Relaxed structures from a DFT study of AlCl3 adsorbed on amorphous SiO2 with 2.1 OSiMe3 and 2.1 OH per nm²

They can include metastable forms and reference structures, such as a clean host or a free molecule. Learned potentials proposed many of the starting structures, and made any amorphous part.

A slab (AlC9Cl3H36O60Si32), relaxed in r2SCAN+rVV10 with the first 34 atoms held:
141
Lattice="12.0481 0 0 -0.1842 12.0409 0 0 0 35" pbc="T T F"
H 6.495 8.504 5
H 1.397 2.37 5.221
H 5.891 4.253 5.189
H 11.44 11.547 5.236
O 0.269 11.591 5.618
O 0.771 2.226 5.933
O 8.161 3.645 6.092
H 10.633 4.226 6.212
Si 6.606 3.958 6.436
Si 6.571 8.685 6.449
Si 0.771 0.764 6.654
O 7.192 10.182 6.744
H 2.94 4.14 6.884
Si 9.444 3.98 7.027
O 5.941 2.668 7.147
O 7.549 7.546 7.092
O 5.076 8.57 7.086
O 2.237 0.405 7.21
O 6.488 5.182 7.481
O 9.145 0.083 7.704
O 11.695 0.874 7.784
O 9.067 5.368 7.81
O 3.884 10.753 7.875
O 9.703 2.679 7.951
Si 7.654 6.183 7.968
Si 7.948 10.878 8
Si 3.326 0.06 8.346
Si 10.2 1.178 8.301
Si 4.285 9.267 8.312
O 8.806 9.659 8.647
O 2.967 8.441 8.835
O 6.863 11.426 9.101
O 5.329 9.28 9.562
O 2.308 11.819 9.685
Si 3.011 4.303 8.328
O 3.035 5.898 8.453
O 4.471 1.163 8.659
Si 5.356 2.516 8.658
O 4.373 3.742 8.989
O 1.794 3.622 9.156
O 7.326 6.446 9.528
Si 2.859 7.021 9.569
O 6.534 2.642 9.774
O 10.327 1.084 9.905
O 1.403 6.784 10.249
Si 9.18 9.481 10.223
O 11.724 3.258 10.541
O 10.66 10.028 10.487
O 4.131 7.036 10.587
O 9.044 3.17 10.749
Si 1.289 3.319 10.667
Si 7.089 11.494 10.711
O 9.008 7.965 10.756
Si 10.45 2.348 10.925
Si 4.971 8.402 10.922
Si 7.599 2.462 10.976
Si 7.665 7.081 10.968
Si 1.996 0.302 11.127
O 7.908 0.883 11.074
O 8.156 10.366 11.093
O 1.974 1.938 11.211
O 0.296 11.861 11.315
O 6.417 7.974 11.508
O 1.648 4.585 11.652
Si 1.126 6.131 11.708
O 5.83 11.325 11.715
O 3.976 9.278 11.842
Si 11.405 10.646 11.777
O 7.939 5.926 12.071
O 11.64 6.188 12.265
O 0.269 9.415 12.295
O 2.708 11.613 12.268
O 10.746 1.823 12.416
O 7.082 2.883 12.465
O 1.876 7.18 12.708
Si 3.355 10.28 12.949
O 10.372 11.269 12.874
Si 1.123 8.502 13.317
Si 5.912 11.362 13.366
Si 10.26 0.719 13.496
O 9.365 4.124 13.475
Si 8.627 5.56 13.47
O 6.145 0.864 13.84
O 8.71 1.087 13.782
Si 7.344 1.942 13.778
Si 11.276 6.531 13.835
O 9.664 6.718 13.918
O 2.282 9.471 13.87
O 7.203 10.582 13.908
O 4.532 10.751 13.935
H 10.206 4.071 13.952
Cl 4.695 6.886 14.024
O 0.006 7.877 14.328
H 7.139 9.72 14.343
O 7.421 5.39 14.64
H 1.527 11.867 14.631
H 2.376 3.781 14.748
O 11.704 5.276 14.743
O 11.067 0.89 14.874
H 7.308 4.397 14.883
H 1.037 2.674 15.077
O 7.221 2.871 15.123
H 10.71 9.838 15.172
Al 6.217 6.555 15.435
C 1.658 3.462 15.509
H 2.355 6.641 15.74
C 1.342 11.848 15.707
Cl 7.428 8.237 15.914
H 2.077 0.644 16.141
Si 0.623 4.896 16.061
C 10.689 10.36 16.128
H 1.77 10.924 16.098
Si 11.571 11.997 16.075
H 4.719 1.372 16.212
H 7.077 11.832 16.183
H 2.227 3.033 16.338
H 9.64 10.494 16.404
H 8.794 0.601 16.5
C 1.672 6.349 16.541
Si 6.957 2.232 16.696
C 7.745 0.552 16.796
H 4.62 3.046 16.787
H 1.069 7.217 16.814
C 5.124 2.091 16.928
H 11.145 9.701 16.872
H 10.797 3.665 17.091
Cl 5.468 5.62 17.174
C 11.464 4.47 17.41
H 2.29 6.082 17.402
H 8.021 4.357 17.477
H 10.846 5.339 17.649
C 11.558 0.833 17.705
H 0.06 1.775 17.715
H 7.71 0.216 17.837
H 4.895 1.73 17.935
C 7.844 3.361 17.882
H 10.519 1.039 17.965
H 8.81 2.932 18.157
H 11.957 4.15 18.33
H 11.976 0.203 18.495
H 7.264 3.494 18.797

A slab (AlC9Cl3H36O60Si32), relaxed in r2SCAN+rVV10 with the first 34 atoms held:
141
Lattice="12.0481 0 0 -0.1842 12.0409 0 0 0 35" pbc="T T F"
H 6.495 8.504 5
H 1.397 2.37 5.221
H 5.891 4.253 5.189
H 11.44 11.547 5.236
O 0.269 11.591 5.618
O 0.771 2.226 5.933
O 8.161 3.645 6.092
H 10.633 4.226 6.212
Si 6.606 3.958 6.436
Si 6.571 8.685 6.449
Si 0.771 0.764 6.654
O 7.192 10.182 6.744
H 2.94 4.14 6.884
Si 9.444 3.98 7.027
O 5.941 2.668 7.147
O 7.549 7.546 7.092
O 5.076 8.57 7.086
O 2.237 0.405 7.21
O 6.488 5.182 7.481
O 9.145 0.083 7.704
O 11.695 0.874 7.784
O 9.067 5.368 7.81
O 3.884 10.753 7.875
O 9.703 2.679 7.951
Si 7.654 6.183 7.968
Si 7.948 10.878 8
Si 3.326 0.06 8.346
Si 10.2 1.178 8.301
Si 4.285 9.267 8.312
O 8.806 9.659 8.647
O 2.967 8.441 8.835
O 6.863 11.426 9.101
O 5.329 9.28 9.562
O 2.308 11.819 9.685
Si 3.01 4.294 8.329
O 3.017 5.891 8.444
O 4.475 1.163 8.661
Si 5.366 2.517 8.672
O 4.381 3.746 8.988
O 1.801 3.597 9.155
O 7.317 6.431 9.537
Si 2.85 7.014 9.562
O 6.525 2.635 9.822
O 10.317 1.079 9.907
Si 9.203 9.475 10.213
O 1.405 6.78 10.256
O 11.725 3.235 10.545
O 10.69 9.991 10.483
O 4.141 7.016 10.561
Si 1.291 3.306 10.671
O 8.985 7.969 10.737
Si 7.102 11.48 10.698
O 9.042 3.162 10.797
Si 10.45 2.333 10.938
Si 4.941 8.4 10.902
Si 7.598 2.444 11.03
Si 7.632 7.101 10.966
Si 2 0.288 11.136
O 7.904 0.861 11.088
O 8.2 10.379 11.1
O 1.967 1.921 11.216
O 0.307 11.824 11.34
O 6.388 8.014 11.506
O 1.657 4.573 11.641
Si 1.14 6.121 11.721
O 5.843 11.233 11.677
O 3.923 9.244 11.818
Si 11.427 10.596 11.789
O 7.869 6.063 12.182
O 11.659 6.194 12.267
O 0.271 9.362 12.32
O 2.724 11.607 12.273
O 10.726 1.81 12.433
O 7.147 2.797 12.553
O 1.93 7.157 12.705
Si 3.339 10.254 12.94
O 10.358 11.223 12.861
Si 1.149 8.451 13.341
Si 5.94 11.211 13.321
Si 10.315 0.684 13.518
H 8.027 10.414 13.471
Si 8.245 6.344 13.735
O 6.229 0.679 13.833
O 8.752 0.962 13.843
Si 11.225 6.545 13.822
O 9.689 7.051 13.796
O 7.144 10.204 13.806
Si 7.369 1.819 13.852
O 2.284 9.459 13.878
O 4.56 10.653 13.897
H 7.153 8.419 14.083
O 7.176 7.482 14.407
O 0.078 7.808 14.366
O 8.24 5.077 14.675
O 11.462 5.264 14.723
H 7.605 4.354 14.826
O 11.176 0.81 14.855
H 1.524 11.327 15.098
O 7.17 2.679 15.196
H 10.711 9.721 15.198
H 0.891 2.694 15.266
H 2.104 3.981 15.351
H 4.421 1.283 15.729
Cl 5.081 5.564 15.697
C 1.273 3.51 15.884
Al 6.328 7.243 16.076
C 10.455 10.317 16.076
H 9.377 10.507 16.057
C 1.209 11.67 16.083
Si -0.057 4.761 16.224
Si 11.421 11.908 16.175
H 1.908 0.571 16.287
H 4.239 2.926 16.369
Cl 5.231 9.001 16.436
H 6.672 11.677 16.377
C 4.708 1.957 16.54
H 10.095 3.218 16.509
H 8.386 0.439 16.748
Si 6.553 2.101 16.68
H 1.497 6.649 16.657
H 1.677 3.081 16.804
H 1.559 10.932 16.81
C 7.318 0.427 16.971
H 10.65 9.697 16.955
C 10.492 4.072 17.065
H 9.714 4.837 17.098
C 0.626 6.219 17.155
H 11.924 7.006 17.268
H 4.304 1.546 17.469
Cl 7.908 6.987 17.456
C 11.211 0.762 17.755
H 6.792 4.32 17.755
H 10.163 1.046 17.859
H 11.817 1.663 17.853
H 7.208 0.14 18.02
C 7.06 3.292 18
H 10.697 3.75 18.088
H 8.133 3.262 18.188
H 0.937 5.913 18.158
H 11.459 0.104 18.593
H 6.549 3.028 18.931

A slab (AlC9Cl3H36O60Si32), relaxed in r2SCAN+rVV10 with the first 34 atoms held:
141
Lattice="12.0481 0 0 -0.1842 12.0409 0 0 0 35" pbc="T T F"
H 6.495 8.504 5
H 1.397 2.37 5.221
H 5.891 4.253 5.189
H 11.44 11.547 5.236
O 0.269 11.591 5.618
O 0.771 2.226 5.933
O 8.161 3.645 6.092
H 10.633 4.226 6.212
Si 6.606 3.958 6.436
Si 6.571 8.685 6.449
Si 0.771 0.764 6.654
O 7.192 10.182 6.744
H 2.94 4.14 6.884
Si 9.444 3.98 7.027
O 5.941 2.668 7.147
O 7.549 7.546 7.092
O 5.076 8.57 7.086
O 2.237 0.405 7.21
O 6.488 5.182 7.481
O 9.145 0.083 7.704
O 11.695 0.874 7.784
O 9.067 5.368 7.81
O 3.884 10.753 7.875
O 9.703 2.679 7.951
Si 7.654 6.183 7.968
Si 7.948 10.878 8
Si 3.326 0.06 8.346
Si 10.2 1.178 8.301
Si 4.285 9.267 8.312
O 8.806 9.659 8.647
O 2.967 8.441 8.835
O 6.863 11.426 9.101
O 5.329 9.28 9.562
O 2.308 11.819 9.685
Si 3.01 4.304 8.329
O 3.026 5.899 8.465
O 4.471 1.163 8.66
Si 5.356 2.517 8.659
O 4.374 3.744 8.988
O 1.795 3.62 9.156
O 7.32 6.441 9.526
Si 2.854 7.025 9.577
O 6.532 2.643 9.779
O 10.328 1.082 9.904
Si 9.176 9.475 10.225
O 1.405 6.797 10.271
O 11.721 3.263 10.535
O 10.656 10.013 10.498
O 4.125 7.042 10.597
O 9.048 3.167 10.742
Si 1.285 3.321 10.667
Si 7.089 11.493 10.714
O 9.002 7.958 10.754
Si 10.453 2.346 10.923
Si 4.971 8.406 10.923
Si 7.604 2.461 10.975
Si 7.661 7.07 10.966
Si 1.983 0.303 11.119
O 7.908 0.882 11.073
O 8.153 10.36 11.097
O 1.965 1.938 11.21
O 0.283 11.86 11.295
O 6.413 7.962 11.501
O 1.647 4.585 11.654
Si 1.132 6.132 11.727
O 5.836 11.323 11.725
Si 11.414 10.637 11.778
O 3.996 9.275 11.871
O 7.931 5.908 12.061
O 11.645 6.196 12.278
O 0.3 9.414 12.28
O 2.687 11.605 12.256
O 10.761 1.817 12.409
O 7.103 2.885 12.468
O 1.891 7.167 12.74
O 10.396 11.261 12.89
Si 3.349 10.293 12.954
Si 1.133 8.501 13.323
O 9.4 4.136 13.443
Si 5.909 11.378 13.378
Si 10.288 0.718 13.501
Si 8.63 5.556 13.459
O 6.175 0.874 13.847
O 8.735 1.08 13.781
Si 7.376 1.945 13.78
Si 11.259 6.553 13.841
O 9.643 6.742 13.898
O 2.292 9.468 13.881
O 4.504 10.817 13.933
H 10.223 4.087 13.952
O 7.165 10.568 13.977
H 7.019 9.626 14.143
O -0.005 7.897 14.324
Cl 5.584 7.897 14.528
O 7.448 5.362 14.642
H 1.557 11.905 14.561
O 11.675 5.304 14.762
O 11.101 0.909 14.872
H 7.329 4.361 14.875
H 2.383 3.928 15.011
O 7.248 2.869 15.127
H 1.074 2.759 15.222
H 10.806 9.862 15.233
C 1.414 11.922 15.642
C 1.619 3.571 15.707
Al 6.551 6.502 15.79
H 2.149 0.743 16.025
H 2.166 6.76 16.011
Si 11.839 0.008 16.072
H 1.874 11.021 16.05
H 7.432 11.891 16.121
Si 0.474 4.954 16.169
C 10.797 10.403 16.179
H 4.907 0.919 16.287
H 4.535 2.637 16.481
H 9.753 10.527 16.475
H 9.005 0.827 16.596
H 2.136 3.165 16.58
Si 6.966 2.202 16.692
Cl 5.09 5.312 16.745
C 1.417 6.447 16.742
C 7.952 0.633 16.803
C 5.156 1.821 16.849
H 0.758 7.293 16.945
H 11.278 9.765 16.926
H 10.618 3.629 17.017
Cl 8.04 7.344 17.029
C 11.208 4.47 17.391
H 8.08 4.309 17.451
H 10.527 5.31 17.557
C 11.698 0.907 17.696
H 0.167 1.867 17.664
H 1.954 6.207 17.664
H 7.878 0.243 17.823
H 4.9 1.649 17.899
C 7.632 3.433 17.924
H 10.672 1.08 18.023
H 11.62 4.179 18.36
H 0.14 0.3 18.464
H 8.413 2.965 18.528
H 6.854 3.799 18.593

A slab (AlC9Cl3H36O60Si32), relaxed in r2SCAN+rVV10 with the first 34 atoms held:
141
Lattice="12.0481 0 0 -0.1842 12.0409 0 0 0 35" pbc="T T F"
H 6.495 8.504 5
H 1.397 2.37 5.221
H 5.891 4.253 5.189
H 11.44 11.547 5.236
O 0.269 11.591 5.618
O 0.771 2.226 5.933
O 8.161 3.645 6.092
H 10.633 4.226 6.212
Si 6.606 3.958 6.436
Si 6.571 8.685 6.449
Si 0.771 0.764 6.654
O 7.192 10.182 6.744
H 2.94 4.14 6.884
Si 9.444 3.98 7.027
O 5.941 2.668 7.147
O 7.549 7.546 7.092
O 5.076 8.57 7.086
O 2.237 0.405 7.21
O 6.488 5.182 7.481
O 9.145 0.083 7.704
O 11.695 0.874 7.784
O 9.067 5.368 7.81
O 3.884 10.753 7.875
O 9.703 2.679 7.951
Si 7.654 6.183 7.968
Si 7.948 10.878 8
Si 3.326 0.06 8.346
Si 10.2 1.178 8.301
Si 4.285 9.267 8.312
O 8.806 9.659 8.647
O 2.967 8.441 8.835
O 6.863 11.426 9.101
O 5.329 9.28 9.562
O 2.308 11.819 9.685
Si 3.013 4.299 8.332
O 3.019 5.896 8.458
O 4.477 1.163 8.662
Si 5.369 2.516 8.677
O 4.382 3.745 8.987
O 1.799 3.613 9.161
O 7.319 6.434 9.536
Si 2.852 7.02 9.575
O 6.519 2.631 9.844
O 10.324 1.08 9.905
Si 9.209 9.47 10.206
O 1.413 6.789 10.284
O 10.703 9.987 10.43
O 11.725 3.247 10.554
O 4.14 7.029 10.575
Si 1.291 3.321 10.676
O 8.995 7.966 10.737
Si 7.111 11.477 10.699
O 9.046 3.162 10.792
Si 10.453 2.335 10.934
Si 4.949 8.408 10.913
Si 7.607 2.439 11.043
Si 7.641 7.097 10.966
Si 2.002 0.304 11.129
O 7.917 0.856 11.088
O 8.208 10.373 11.098
O 1.969 1.934 11.212
O 0.31 11.835 11.324
O 6.398 8.008 11.509
O 1.66 4.579 11.658
Si 11.447 10.581 11.734
O 5.859 11.234 11.689
Si 1.151 6.129 11.75
O 3.942 9.258 11.842
O 7.901 6.043 12.162
O 0.309 9.347 12.231
O 11.672 6.194 12.308
O 2.738 11.636 12.26
O 10.726 1.791 12.422
O 7.204 2.775 12.587
O 1.935 7.168 12.74
O 10.361 11.175 12.804
Si 3.341 10.288 12.939
Si 1.152 8.486 13.319
Si 5.946 11.211 13.333
Si 10.351 0.627 13.477
H 7.993 10.33 13.452
Si 8.271 6.285 13.722
O 9.684 7.049 13.816
O 7.115 10.168 13.828
O 6.268 0.674 13.852
O 8.8 0.902 13.865
Si 7.431 1.784 13.875
Si 11.236 6.59 13.852
O 2.253 9.523 13.865
O 4.545 10.709 13.908
H 7.131 8.313 14.17
Cl 4.845 5.322 14.278
O 0.048 7.9 14.343
O 7.149 7.358 14.421
O 8.336 4.995 14.624
O 11.288 0.7 14.768
H 2.038 3.62 14.848
H 7.714 4.269 14.81
O 11.516 5.369 14.825
H 0.629 2.612 15.216
O 7.284 2.627 15.24
H 10.639 9.659 15.257
Al 5.746 6.781 15.536
C 1.301 3.372 15.618
H 1.449 10.836 15.66
H 2.263 6.457 15.753
H 4.343 2.163 15.915
Cl 4.597 8.487 15.94
H 9.23 10.528 15.883
Si 0.382 4.897 16.139
C 10.288 10.312 16.058
Si 11.298 11.874 16.186
H 1.82 0.41 16.347
C 1.057 11.526 16.407
H 5.881 11.769 16.378
H 1.849 2.939 16.46
C 1.591 6.237 16.586
H 7.629 11.971 16.554
Si 6.658 2.134 16.746
C 4.862 2.59 16.778
H 4.709 3.669 16.766
C 6.841 0.283 16.906
H 1.102 7.169 16.877
H 10.348 9.743 16.99
H 10.474 3.849 17.203
H 9.861 1.291 17.331
Cl 6.616 6.031 17.302
H 2.216 5.912 17.422
H 1.241 11.083 17.389
C 11.21 4.596 17.506
C 10.853 0.901 17.567
H 11.511 1.754 17.742
H 4.397 2.186 17.682
H 8.229 3.809 17.689
H 10.667 5.515 17.741
H 6.77 0.015 17.964
C 7.658 2.967 18.076
H 11.69 4.246 18.423
H 10.778 0.337 18.5
H 8.351 2.27 18.552
H 6.997 3.361 18.851

A slab (AlC9Cl3H36O60Si32), relaxed in r2SCAN+rVV10 with the first 34 atoms held:
141
Lattice="12.0481 0 0 -0.1842 12.0409 0 0 0 35" pbc="T T F"
H 6.495 8.504 5
H 1.397 2.37 5.221
H 5.891 4.253 5.189
H 11.44 11.547 5.236
O 0.269 11.591 5.618
O 0.771 2.226 5.933
O 8.161 3.645 6.092
H 10.633 4.226 6.212
Si 6.606 3.958 6.436
Si 6.571 8.685 6.449
Si 0.771 0.764 6.654
O 7.192 10.182 6.744
H 2.94 4.14 6.884
Si 9.444 3.98 7.027
O 5.941 2.668 7.147
O 7.549 7.546 7.092
O 5.076 8.57 7.086
O 2.237 0.405 7.21
O 6.488 5.182 7.481
O 9.145 0.083 7.704
O 11.695 0.874 7.784
O 9.067 5.368 7.81
O 3.884 10.753 7.875
O 9.703 2.679 7.951
Si 7.654 6.183 7.968
Si 7.948 10.878 8
Si 3.326 0.06 8.346
Si 10.2 1.178 8.301
Si 4.285 9.267 8.312
O 8.806 9.659 8.647
O 2.967 8.441 8.835
O 6.863 11.426 9.101
O 5.329 9.28 9.562
O 2.308 11.819 9.685
Si 3.027 4.298 8.328
O 3.042 5.895 8.455
O 4.477 1.159 8.658
Si 5.37 2.509 8.669
O 4.394 3.743 8.991
O 1.813 3.603 9.143
O 7.296 6.424 9.526
Si 2.838 7.017 9.567
O 6.542 2.601 9.803
O 10.349 1.102 9.904
Si 9.188 9.472 10.217
O 1.392 6.766 10.254
O 11.74 3.291 10.532
O 10.651 10.027 10.509
O 4.112 7.042 10.59
Si 1.308 3.329 10.662
O 8.99 7.955 10.709
Si 7.1 11.488 10.708
O 9.053 3.175 10.764
Si 10.473 2.371 10.92
Si 7.658 7.063 10.947
Si 4.939 8.41 10.913
Si 7.625 2.431 11.004
Si 1.985 0.299 11.126
O 7.963 0.848 11.072
O 8.132 10.317 11.118
O 1.955 1.93 11.201
O 0.304 11.817 11.346
O 6.384 7.955 11.509
O 1.733 4.582 11.629
Si 1.187 6.123 11.744
O 5.863 11.297 11.733
Si 11.387 10.628 11.823
O 4.003 9.283 11.886
O 7.951 6.007 12.126
O 2.733 11.635 12.244
O 10.752 1.866 12.414
O 11.744 6.1 12.372
O 0.184 9.366 12.375
O 7.142 2.79 12.507
O 1.959 7.231 12.664
O 10.315 11.303 12.853
Si 3.335 10.307 12.958
H 7.657 9.892 13.138
Si 1.146 8.483 13.349
H 6.55 7.639 13.378
Si 5.903 11.286 13.383
Si 10.349 0.765 13.529
H 4.335 3.467 13.723
Si 8.354 6.368 13.675
O 9.782 7.096 13.738
O 7.015 10.124 13.83
O 6.31 0.723 13.904
O 8.824 1.149 13.938
Si 7.399 1.906 13.871
Si 11.286 6.53 13.902
O 2.248 9.534 13.864
O 4.49 10.813 13.945
H 5.259 4.957 13.958
O 7.254 7.577 14.048
O 0.167 7.779 14.417
C 4.665 4.194 14.47
O 8.396 5.115 14.625
O 11.307 0.869 14.797
H 7.821 4.337 14.757
H 3.779 4.698 14.862
O 11.433 5.3 14.891
O 7.102 2.881 15.116
H 10.902 9.791 15.15
Cl 4.793 7.991 15.47
Al 6.777 8.83 15.541
H 1.653 11.343 15.491
H 4.433 1.208 15.768
Si 5.637 3.383 15.84
H 0.798 2.896 15.888
H 9.486 10.539 15.907
C 10.565 10.381 16.002
H 1.931 4.214 16.205
Si 11.42 12.015 16.189
C 1.215 11.866 16.343
H 1.872 0.805 16.418
C 4.758 1.91 16.536
Si 11.655 4.961 16.515
H 9.714 3.424 16.598
C 1.009 3.738 16.55
Cl 6.56 10.709 16.604
Cl 8.273 7.836 16.725
H 6.673 5.439 16.772
H 10.704 9.769 16.896
H 0.991 6.962 17.034
H 3.871 2.25 17.079
H 9.292 5.049 17.144
H 5.388 1.361 17.239
C 10.065 4.279 17.18
C 6.129 4.577 17.162
H 1.485 11.301 17.239
H 11.319 7.278 17.299
C 0.06 6.529 17.406
H 9.796 1.009 17.516
C 10.87 0.859 17.646
H 1.193 3.348 17.554
H 5.24 4.959 17.67
H 11.332 1.829 17.825
H 6.76 4.091 17.91
H 10.179 3.959 18.218
H 11.008 0.25 18.543
H 0.184 6.332 18.474

A slab (C9H36O60Si32), relaxed in r2SCAN+rVV10 with the first 34 atoms held:
137
Lattice="12.0481 0 0 -0.1842 12.0409 0 0 0 31" pbc="T T F"
H 6.495 8.504 5
H 1.397 2.37 5.221
H 5.891 4.253 5.189
H 11.44 11.547 5.236
O 0.269 11.591 5.618
O 0.771 2.226 5.933
O 8.161 3.645 6.092
H 10.633 4.226 6.212
Si 6.606 3.958 6.436
Si 6.571 8.685 6.449
Si 0.771 0.764 6.654
O 7.192 10.182 6.744
H 2.94 4.14 6.884
Si 9.444 3.98 7.027
O 5.941 2.668 7.147
O 7.549 7.546 7.092
O 5.076 8.57 7.086
O 2.237 0.405 7.21
O 6.488 5.182 7.481
O 9.145 0.083 7.704
O 11.695 0.874 7.784
O 9.067 5.368 7.81
O 3.884 10.753 7.875
O 9.703 2.679 7.951
Si 7.654 6.183 7.968
Si 7.948 10.878 8
Si 3.326 0.06 8.346
Si 10.2 1.178 8.301
Si 4.285 9.267 8.312
O 8.806 9.659 8.647
O 2.967 8.441 8.835
O 6.863 11.426 9.101
O 5.329 9.28 9.562
O 2.308 11.819 9.685
Si 3.015 4.301 8.331
O 3.032 5.897 8.46
O 4.472 1.161 8.658
Si 5.362 2.513 8.663
O 4.379 3.741 8.99
O 1.8 3.621 9.165
O 7.312 6.464 9.517
Si 2.862 7.022 9.573
O 6.532 2.616 9.791
O 10.341 1.089 9.903
Si 9.182 9.47 10.216
O 1.416 6.791 10.272
O 10.664 10.019 10.462
O 11.727 3.267 10.556
O 4.136 7.036 10.588
Si 1.292 3.323 10.677
O 9.008 7.964 10.749
Si 7.091 11.494 10.705
O 9.041 3.162 10.754
Si 10.451 2.352 10.928
Si 4.984 8.396 10.924
Si 7.605 2.441 10.993
Si 7.675 7.056 10.969
Si 1.998 0.301 11.129
O 7.943 0.862 11.069
O 8.149 10.347 11.107
O 1.972 1.936 11.216
O 0.3 11.852 11.325
O 6.418 7.948 11.522
O 1.664 4.586 11.663
Si 1.147 6.136 11.732
O 5.836 11.329 11.711
Si 11.413 10.624 11.755
O 4.002 9.257 11.877
O 8 5.893 12.017
O 11.669 6.2 12.289
O 0.286 9.396 12.265
O 2.724 11.613 12.259
O 10.745 1.802 12.41
O 7.089 2.81 12.488
O 1.91 7.182 12.735
O 10.333 11.224 12.827
Si 3.365 10.288 12.954
Si 1.131 8.505 13.318
H 7.836 10.157 13.255
Si 5.933 11.326 13.365
Si 10.281 0.682 13.473
O 9.363 4.179 13.483
Si 8.574 5.609 13.507
O 8.744 1.039 13.834
Si 7.373 1.909 13.827
Si 11.252 6.561 13.844
O 6.195 0.8 13.904
O 9.657 6.783 13.886
O 2.275 9.497 13.875
O 7.147 10.4 13.882
O 4.538 10.759 13.943
H 10.127 4.113 14.07
O 0.009 7.906 14.333
H 2.033 3.349 14.626
O 7.38 5.616 14.591
O 11.174 0.774 14.802
H 7.13 4.713 14.842
O 11.673 5.333 14.797
O 7.234 2.844 15.135
H 0.569 2.559 15.214
H 2.635 6.25 15.227
H 10.355 9.76 15.428
C 1.371 3.246 15.491
H 1.171 10.755 15.663
H 4.309 2.261 15.885
H 8.975 10.751 15.892
Si 0.699 4.896 15.999
H 4.602 3.969 16.226
C 2.062 6.153 16.153
C 10.002 10.488 16.162
Si 11.127 11.968 16.23
H 1.95 2.79 16.296
H 1.702 0.285 16.383
H 1.683 7.141 16.423
C 0.854 11.46 16.433
H 6.254 0.139 16.634
C 4.792 2.952 16.579
Si 6.61 2.588 16.671
H 2.757 5.839 16.936
H 7.933 0.511 17.024
H 9.968 9.983 17.131
C 6.9 0.824 17.187
H 9.898 1.613 17.379
H 7.394 4.816 17.394
H 1.006 10.978 17.402
H 10.894 4.157 17.461
C 10.839 1.103 17.597
H 4.311 2.84 17.555
C 11.753 4.822 17.57
H 11.608 1.867 17.729
H 8.56 3.571 17.842
C 7.494 3.796 17.772
H 11.374 5.813 17.831
H 6.684 0.701 18.251
H 0.301 4.461 18.412
H 10.722 0.581 18.55
H 7.084 3.771 18.785
